Relaxed point defects in Ba2CuH5 (Ama2)

Each is one defect in a periodic cell, named by the atoms that it adds and removes. Nearby atoms may have rearranged, and its site needn't be the most stable one. Unless it was free, the lattice is the bulk crystal's, which may come from another functional.

Cu in place of one H atom (Ba16Cu9H39, charge +2), loosely relaxed in r2SCAN+rVV10:
64
Lattice="0 7.107 6.9445 -7.8088 -7.107 2.3148 7.8088 -7.107 2.3148" pbc="T T T"
Cu 1.929 -1.909 1.596
H 0.684 -2.924 1.735
H 3.233 -2.842 1.772
H 1.972 -5.403 1.984
Ba -1.962 -3.043 2.197
H 1.879 -1.005 2.98
H -5.849 -5.866 3.236
H 1.917 1.349 3.677
H -1.86 1.644 3.832
H -3.311 -4.794 3.936
H 7.239 -4.809 3.909
H -0.631 -4.858 4.027
H 4.544 -4.868 4.032
H 0.66 -9.362 4.104
H 3.235 -9.408 4.165
H 1.946 -6.901 4.216
Ba 1.955 -3.97 4.242
H -1.99 -7.196 4.364
H 5.911 -7.201 4.36
Ba -1.915 -10.169 4.503
Cu 5.939 -5.559 4.546
Ba -5.791 -3.573 4.531
H -2.179 -1.837 4.497
Cu 1.949 -8.497 4.572
Cu -5.916 -6.67 4.599
Cu -2.014 -5.554 4.561
Ba -0.193 -0.1 4.599
H 3.257 -2.291 6.128
H -0.632 2.153 6.122
H 1.957 -8.344 6.191
H -2.012 -5.476 6.165
H 0.644 -2.287 6.155
H 1.941 0.062 6.314
H -3.314 2.28 6.386
Ba 1.959 2.823 6.613
H 1.942 -5.135 6.721
Cu 1.958 -1.525 6.741
H -2.05 -0.088 6.681
H -1.78 -8.938 6.798
Ba -0.019 -6.942 6.84
Ba 3.925 -6.906 6.822
Ba -1.915 -3.082 6.821
Ba 5.824 -3.08 6.807
H -4.547 -2.362 6.839
H -7.187 -2.282 6.753
Ba -3.745 -7.204 6.869
Cu -1.932 1.555 6.883
H -5.832 0.13 7.043
Cu -5.856 -1.498 7.228
H 1.98 -1.515 8.337
H -3.287 -4.944 8.39
H -1.816 1.67 8.47
H 5.685 1.669 8.452
H -0.59 -4.866 8.741
H -1.908 -7.2 8.982
Ba 1.943 -3.904 9.094
H -1.866 -1.852 9.104
H 5.8 -1.843 9.097
H -5.872 -1.608 9.087
Ba -3.711 0.007 9.075
Cu -2.015 -5.559 9.178
Ba 0.005 0.017 9.197
Ba 3.911 0.018 9.224
Ba -0.184 -7.062 11.341

Cu in place of one H atom (Ba16Cu9H39, charge -2), loosely relaxed in r2SCAN+rVV10:
64
Lattice="0 7.107 6.9445 -7.8088 -7.107 2.3148 7.8088 -7.107 2.3148" pbc="T T T"
H 0.641 -2.133 1.611
H -5.862 -5.357 1.931
H 3.308 -2.171 1.969
Ba -1.832 -3.089 2.139
H 1.895 -5.43 2.387
Cu 1.899 -1.432 2.364
H 4.531 -4.941 3.849
H 0.68 -9.438 3.915
H -3.253 -4.826 3.919
H 3.328 -9.387 4.01
H -0.573 -4.937 4.037
H 7.185 -4.845 3.996
H 1.82 -1.522 3.965
Ba -5.852 -3.973 4.128
H 5.875 -7.249 4.241
H 1.939 -6.977 4.23
H -1.99 -7.249 4.285
H -5.882 -6.942 4.318
H -1.925 -1.818 4.413
Ba -1.912 -10.225 4.507
Cu 1.967 -8.585 4.476
Cu -1.973 -5.62 4.549
Cu 5.851 -5.633 4.531
Ba 2.063 -4.001 4.518
Ba 3.867 0.026 4.615
Ba -0.009 0.132 4.657
H -4.565 -2.196 5.901
H 1.951 -8.599 6.079
H 5.817 -5.551 6.14
H -1.998 -5.565 6.16
H -3.293 2.202 6.222
H 0.586 -2.246 6.428
H 3.324 -2.22 6.49
H 1.976 -5.301 6.729
H -2.055 -0.151 6.674
H 1.938 0.148 6.694
H -0.6 2.166 6.668
H -1.975 -8.946 6.778
Ba 0.002 -7.064 6.778
Ba 3.908 -7.126 6.795
Ba 6.208 -3.167 6.773
Ba -2.214 -3.145 6.759
Cu -5.846 -1.674 6.757
Cu -5.911 -4.216 6.852
Cu 1.933 -1.482 6.947
Cu -2.057 1.474 6.962
Ba 2.079 3 7.255
H 0.665 -9.226 8.179
H -5.751 -1.804 8.353
H -0.603 -4.851 8.575
H 1.922 -1.532 8.565
H -2.136 1.545 8.565
H -3.28 -4.96 8.736
H -1.846 -7.242 8.949
H 1.951 -7.1 8.947
Ba 1.988 -3.993 8.986
H 5.882 -1.878 9.036
H -2.111 -1.912 9.088
Ba -0.074 -0.048 9.149
Ba 3.949 -0.045 9.117
Cu -1.878 -5.615 9.241
Ba -3.962 -0.058 9.205
H -1.804 -5.57 10.843
Ba 0.064 -7.194 11.399

Cu in place of one H atom (Ba16Cu9H39, charge -4), relaxed in r2SCAN+rVV10:
64
Lattice="0 7.107 6.9445 -7.8088 -7.107 2.3148 7.8088 -7.107 2.3148" pbc="T T T"
H 0.578 -2.156 1.616
H -5.835 -5.452 1.844
H 3.282 -2.191 2.013
Ba -1.883 -3.1 2.164
H 1.844 -5.39 2.28
Cu 1.845 -1.459 2.345
H 7.155 -5.023 3.817
H -3.27 -4.929 3.832
H 4.506 -4.944 3.769
Ba -5.911 -4.081 3.937
H 0.703 -9.479 3.978
H -0.583 -4.924 4.024
H 1.763 -1.525 3.951
H 3.309 -9.321 4.053
H 1.861 -6.967 4.226
H -1.947 -7.269 4.296
H 5.787 -7.272 4.294
H -5.884 -6.97 4.301
H -1.969 -1.837 4.437
Cu 1.942 -8.552 4.541
Cu -1.975 -5.632 4.545
Cu 5.788 -5.642 4.528
Ba 2.068 -4.031 4.466
Ba -1.887 -10.209 4.588
Ba -0.057 0.172 4.599
H -6.909 -2.411 6.035
H 1.946 -8.635 6.148
H -2.009 -5.57 6.149
H 5.733 -5.514 6.124
H -3.302 2.157 6.225
H 0.566 -2.227 6.39
H 3.302 -2.175 6.462
H -0.61 2.288 6.632
H 1.933 -5.326 6.687
Cu -6.344 -3.997 6.665
H -1.868 -0.1 6.663
H 1.909 0.163 6.663
H -2.062 -8.921 6.815
Ba -0.047 -7.126 6.811
Ba -4.009 -7.026 6.837
Ba -2.137 -3.119 6.779
Ba 6.067 -3.111 6.849
H -4.119 -1.474 6.839
Ba 3.899 -7.137 6.919
Cu -5.758 -1.551 6.909
Cu 1.903 -1.467 6.912
Cu -2.009 1.511 6.967
Ba 2.098 3.074 7.129
H -3.279 -4.957 8.526
H -0.616 -4.919 8.542
H -5.924 -1.628 8.524
H 1.889 -1.554 8.533
H -2.104 1.542 8.564
H 1.729 -7.054 8.892
H -1.912 -7.257 8.953
Ba 1.959 -4.063 8.958
H -2.014 -1.95 9.125
H 5.804 -1.853 9.1
Ba -0.083 -0.019 9.147
Ba 3.89 -0.036 9.135
Cu -1.955 -5.62 9.184
Ba -3.939 -0.099 9.187
H -1.961 -5.536 10.776
Ba -0.036 -7.15 11.425

Cu in place of one H atom (Ba16Cu9H39, charge +1, atomic moments summing to 0.3 μB), relaxed in r2SCAN+rVV10:
64
Lattice="0 7.107 6.9445 -7.8088 -7.107 2.3148 7.8088 -7.107 2.3148" pbc="T T T"
Cu 1.914 -1.921 1.649
H 0.684 -2.958 1.741
H 3.249 -2.821 1.774
H 1.984 -5.402 1.986
Ba -1.972 -3.039 2.172
H 1.849 -1.085 3.114
H -5.853 -5.97 3.328
H 1.904 1.343 3.761
H -1.864 1.645 3.835
H -3.293 -4.81 3.916
H 7.229 -4.804 3.914
H -0.63 -4.851 4.025
H 4.537 -4.87 4.037
H 0.657 -9.279 4.065
H 3.259 -9.29 4.114
Ba 1.948 -3.959 4.249
H -1.988 -7.197 4.349
H 5.907 -7.197 4.349
H 1.944 -6.85 4.262
Ba -1.898 -10.154 4.485
Cu 5.932 -5.556 4.549
Ba -5.777 -3.681 4.46
H -2.192 -1.844 4.491
Cu 1.949 -8.456 4.585
Cu -2.004 -5.557 4.567
Ba -0.19 -0.104 4.617
Cu -5.928 -6.736 4.706
H 0.638 -2.264 6.117
H 3.263 -2.272 6.1
H -0.612 2.162 6.114
H 1.957 -8.379 6.206
H -1.996 -5.482 6.169
H -3.281 2.296 6.349
H 1.942 0.07 6.372
Ba 1.967 2.844 6.61
H 1.932 -5.133 6.739
H -7.196 -2.275 6.694
Cu 1.957 -1.535 6.746
H -2.049 -0.081 6.66
H -1.782 -8.947 6.79
Ba 3.914 -6.895 6.828
Ba -1.91 -3.069 6.827
Ba 5.828 -3.056 6.82
H -4.544 -2.383 6.812
Ba -3.76 -7.213 6.853
Ba -0.011 -6.953 6.87
Cu -1.915 1.561 6.871
Cu -5.856 -1.512 7.171
H 1.977 -1.552 8.347
H -3.291 -4.944 8.371
H 5.662 1.674 8.445
H -1.808 1.67 8.457
H -0.602 -4.869 8.749
H -1.94 -7.202 8.972
Ba 1.968 -3.933 9.136
H -1.862 -1.842 9.093
H 5.824 -1.828 9.089
H -5.884 -1.62 9.062
Ba -3.77 0.06 9.075
Cu -2.028 -5.561 9.172
Ba 0.009 0.026 9.188
Ba 3.912 0.003 9.206
H 1.968 -6.997 9.255
Ba -0.132 -7.007 11.341

Cu in place of one H atom (Ba16Cu9H39, charge -1, atomic moments summing to 0.3 μB), relaxed in r2SCAN+rVV10:
64
Lattice="0 7.107 6.9445 -7.8088 -7.107 2.3148 7.8088 -7.107 2.3148" pbc="T T T"
H 0.64 -2.179 1.659
H -5.858 -5.375 1.915
H 3.308 -2.192 1.919
Ba -1.853 -3.095 2.151
H 1.909 -5.423 2.379
Cu 1.914 -1.45 2.352
H 4.527 -4.911 3.871
H -3.256 -4.847 3.915
H 0.67 -9.439 3.961
H 3.307 -9.401 4.048
H -0.58 -4.91 4.016
H 7.195 -4.867 3.96
H 1.851 -1.533 3.953
Ba -5.834 -3.974 4.057
H 1.938 -6.969 4.223
H -1.978 -7.245 4.28
H 5.865 -7.239 4.259
H -5.877 -6.96 4.306
H -1.917 -1.825 4.428
Ba -1.923 -10.206 4.501
Cu 1.956 -8.568 4.489
Cu -1.96 -5.617 4.546
Cu 5.851 -5.613 4.529
Ba 2.022 -4.013 4.539
Ba -0.01 0.123 4.626
H -4.565 -2.236 5.946
H 1.94 -8.594 6.095
H 5.816 -5.526 6.133
H -1.982 -5.554 6.154
H -3.259 2.231 6.204
H 0.595 -2.249 6.431
H 3.327 -2.24 6.485
H 1.97 -5.31 6.735
H -2.043 -0.142 6.667
H 1.951 0.141 6.682
H -0.587 2.166 6.655
H -1.977 -8.948 6.772
Ba -0.01 -7.085 6.801
Ba 3.916 -7.119 6.806
Cu -5.936 -4.14 6.803
Ba -2.172 -3.128 6.765
Ba 6.172 -3.127 6.785
Cu -5.844 -1.656 6.766
Ba -3.929 -7.063 6.896
Cu 1.946 -1.487 6.949
Cu -2.042 1.483 6.959
Ba 2.048 2.995 7.252
H 0.681 -9.292 8.227
H -5.812 -1.811 8.363
H -0.605 -4.861 8.583
H 1.931 -1.538 8.567
H -2.138 1.553 8.558
H -3.28 -4.932 8.731
H 1.959 -7.1 8.943
H -1.872 -7.239 8.955
Ba 1.991 -4.018 8.989
H -2.06 -1.911 9.08
H 5.89 -1.884 9.061
Ba -0.079 -0.031 9.141
Ba 3.954 -0.046 9.136
Cu -1.896 -5.61 9.242
Ba -3.96 -0.082 9.179
H -1.831 -5.56 10.842
Ba 0.049 -7.193 11.427

Cu in place of one H atom (Ba16Cu9H39, charge -3, atomic moments summing to 0.3 μB), relaxed in r2SCAN+rVV10:
64
Lattice="0 7.107 6.9445 -7.8088 -7.107 2.3148 7.8088 -7.107 2.3148" pbc="T T T"
H 0.582 -2.202 1.693
H -5.842 -5.472 1.848
H 3.283 -2.203 1.956
Ba -1.939 -3.1 2.184
H 1.857 -5.379 2.291
Cu 1.87 -1.46 2.344
H -3.282 -4.955 3.847
H 7.144 -4.986 3.814
H 4.494 -4.894 3.794
Ba -5.897 -4.091 3.932
H 1.817 -1.516 3.95
H 0.688 -9.462 4.006
H 3.285 -9.345 4.034
H -0.594 -4.913 4.024
H 1.879 -6.963 4.243
H -1.938 -7.274 4.285
H 5.777 -7.239 4.315
H -5.888 -6.979 4.28
H -2.001 -1.835 4.441
Ba -1.904 -10.204 4.545
Cu 1.945 -8.55 4.546
Cu -1.97 -5.641 4.542
Cu 5.778 -5.601 4.531
Ba 2.03 -4.012 4.488
Ba -0.065 0.148 4.566
H -6.916 -2.443 6.039
H -1.983 -5.573 6.148
H 5.717 -5.471 6.125
H 1.949 -8.641 6.154
H -3.285 2.196 6.256
H 0.597 -2.254 6.361
H 3.322 -2.203 6.445
Cu -6.311 -4.032 6.638
H -1.882 -0.092 6.643
H -0.591 2.283 6.58
H 1.927 -5.313 6.72
H 1.918 0.144 6.655
H -2.036 -8.925 6.798
Ba -0.044 -7.128 6.824
Ba -4.002 -7 6.829
Ba -2.133 -3.123 6.771
H -4.162 -1.516 6.813
Ba 3.897 -7.127 6.927
Ba 6.083 -3.081 6.851
Cu -5.799 -1.559 6.916
Cu 1.928 -1.487 6.908
Cu -1.981 1.52 6.954
Ba 2.072 3.058 7.109
H -5.971 -1.652 8.524
H 1.905 -1.562 8.527
H 5.836 1.569 8.469
H -3.279 -4.934 8.559
H -0.619 -4.906 8.56
H -2.064 1.546 8.552
H 1.727 -7.058 8.907
H -1.915 -7.253 8.952
Ba 1.943 -4.052 9.002
H -1.975 -1.944 9.096
H 5.794 -1.851 9.112
Ba -0.075 -0.031 9.138
Ba 3.889 -0.024 9.146
Cu -1.955 -5.619 9.189
Ba -3.927 -0.113 9.155
Ba -0.047 -7.144 11.454

Cu in place of one Ba atom (Ba15Cu9H40, charge -1), loosely relaxed in r2SCAN+rVV10:
64
Lattice="0 7.107 6.9445 -7.8088 -7.107 2.3148 7.8088 -7.107 2.3148" pbc="T T T"
H 3.354 -2.278 1.807
H 0.787 -2.67 1.932
H 2.06 -5.338 2.079
Ba -1.885 -3.072 2.085
Cu 1.95 -1.591 2.327
H 4.584 -4.83 3.679
H -3.295 -4.841 3.779
H 0.693 -9.362 3.851
H 1.845 -1.572 3.952
H -0.574 -4.907 4.119
H 1.655 -12.568 4.226
H -1.987 -7.19 4.311
H 2.099 -7.082 4.259
Ba -5.921 -4.141 4.302
Ba -1.744 -10.34 4.424
H 3.22 -9.698 4.445
H -5.738 -7.061 4.425
Ba 2.095 -4.031 4.429
H -1.926 -1.862 4.433
Ba -0.072 0.142 4.38
H 2.027 1.94 4.4
H 5.676 -7.137 4.535
Cu -2.034 -5.549 4.525
H 7.078 -4.652 4.536
Cu 1.961 -8.676 4.599
Cu 5.666 -5.484 4.686
H -2.174 -5.417 6.129
H 1.787 -8.711 6.203
H 5.386 -5.306 6.253
H 3.34 -2.179 6.276
H 0.677 -2.227 6.413
H -0.664 2.27 6.383
H 1.951 0.217 6.478
H -3.435 1.79 6.467
H -1.813 -0.205 6.558
H -1.944 -8.951 6.667
Ba -3.938 -7.176 6.738
Ba -0.067 -6.983 6.714
H 1.996 -5.289 6.704
Ba -1.869 -3.032 6.799
Ba 6.034 -2.896 6.826
Cu 2.005 -1.384 6.839
Ba 2.011 3.164 6.805
Ba 3.852 -7.228 6.886
Cu -1.942 1.387 6.94
Cu -6.191 -1.434 7.021
H -4.642 -2.032 7.104
H -0.573 -4.763 8.35
H 0.722 -9.451 8.356
H 2.123 -1.385 8.458
H -6.81 -1.163 8.534
H -1.949 1.486 8.547
H -2.052 -7.162 8.668
H 1.666 -6.883 8.96
Ba 2.188 -3.874 8.977
H 4.863 -2.393 9.064
H -1.975 -1.838 9.096
Ba 4.199 0.086 9.058
Ba -4.042 -0.062 9.155
Ba 0.061 -0.021 9.175
Cu -1.578 -5.693 9.253
H -3.012 -4.858 9.462
Cu 0.633 -6.543 10.413
H -0.934 -5.993 10.747
